Relaxed crystal structures

SrAg2GeSe4 (I222), relaxed in r2SCAN+rVV10:
{"group": "I222", "cell": {"a": 7.098, "b": 7.185, "c": 7.878}, "sites": [["Ag", "4i", 0, 0, 0.311], ["Sr", "2b", 0.5, 0, 0], ["Ge", "2d", 0, 0.5, 0], ["Se", "8k", 0.1926, 0.3063, 0.1687]]}

BaAg2GeS4 (I-42m), relaxed in r2SCAN+rVV10:
{"group": "I-42m", "cell": {"a": 6.81, "c": 8.01}, "sites": [["Ag", "4d", 0, 0.5, 0.25], ["Ba", "2b", 0, 0, 0.5], ["Ge", "2a", 0, 0, 0], ["S", "8i", 0.1899, 0.1899, 0.1561]]}

BaAg2GeSe4 (I222), relaxed in r2SCAN+rVV10:
{"group": "I222", "cell": {"a": 7.049, "b": 7.289, "c": 8.21}, "sites": [["Ag", "4i", 0, 0, 0.3149], ["Ba", "2b", 0.5, 0, 0], ["Ge", "2d", 0, 0.5, 0], ["Se", "8k", 0.1929, 0.3083, 0.1624]]}

BaAu2GeS4 (I222), relaxed in r2SCAN+rVV10:
{"group": "I222", "cell": {"a": 6.366, "b": 7.692, "c": 8.051}, "sites": [["Au", "4i", 0, 0, 0.3195], ["Ba", "2b", 0.5, 0, 0], ["Ge", "2d", 0, 0.5, 0], ["S", "8k", 0.1975, 0.3303, 0.1636]]}

BaAu2GeSe4 (I222), relaxed in r2SCAN+rVV10:
{"group": "I222", "cell": {"a": 6.686, "b": 7.935, "c": 8.297}, "sites": [["Au", "4i", 0, 0, 0.3239], ["Ba", "2b", 0.5, 0, 0], ["Ge", "2d", 0, 0.5, 0], ["Se", "8k", 0.2, 0.323, 0.1668]]}

BaAu2GeSe4 (P-421c), relaxed in r2SCAN+rVV10:
{"group": "P-42_1c", "cell": {"a": 7.194, "c": 8.37}, "sites": [["Au", "4d", 0, 0.5, 0.348], ["Ba", "2b", 0, 0, 0.5], ["Ge", "2a", 0, 0, 0], ["Se", "8e", 0.2094, 0.1733, 0.1609]]}

SrCu2GeSe4 (Ama2), relaxed in r2SCAN+rVV10:
{"group": "Ama2", "cell": {"a": 10.715, "b": 10.714, "c": 6.531}, "sites": [["Sr", "4a", 0, 0, 0], ["Cu", "8c", 0.13, 0.2814, 0.903], ["Ge", "4b", 0.25, 0.1468, 0.4026], ["Se", "8c", 0.0764, 0.2545, 0.2576], ["Se", "4b", 0.25, 0.9476, 0.2409], ["Se", "4b", 0.25, 0.1039, 0.7585]]}

RaAg2GeSe4 (I222), relaxed in r2SCAN+rVV10:
{"group": "I222", "cell": {"a": 7.008, "b": 7.411, "c": 8.421}, "sites": [["Ag", "4i", 0, 0, 0.3179], ["Ra", "2b", 0.5, 0, 0], ["Ge", "2d", 0, 0.5, 0], ["Se", "8k", 0.1928, 0.3116, 0.1598]]}

SrCu2GeSe4 (I222), relaxed in r2SCAN+rVV10:
{"group": "I222", "cell": {"a": 6.559, "b": 7.198, "c": 7.956}, "sites": [["Cu", "4i", 0, 0, 0.3337], ["Sr", "2b", 0.5, 0, 0], ["Ge", "2d", 0, 0.5, 0], ["Se", "8k", 0.2119, 0.3123, 0.1716]]}

Cu2MgGeSe4 (Pmn21), relaxed in r2SCAN+rVV10:
{"group": "Pmn2_1", "cell": {"a": 7.996, "b": 6.829, "c": 6.544}, "sites": [["Cu", "4b", 0.2521, 0.3252, 0], ["Mg", "2a", 0, 0.842, -0.0095], ["Ge", "2a", 0, 0.1735, 0.4932], ["Se", "4b", 0.2379, 0.3454, 0.3645], ["Se", "2a", 0, 0.8396, 0.3851], ["Se", "2a", 0, 0.1943, 0.8586]]}
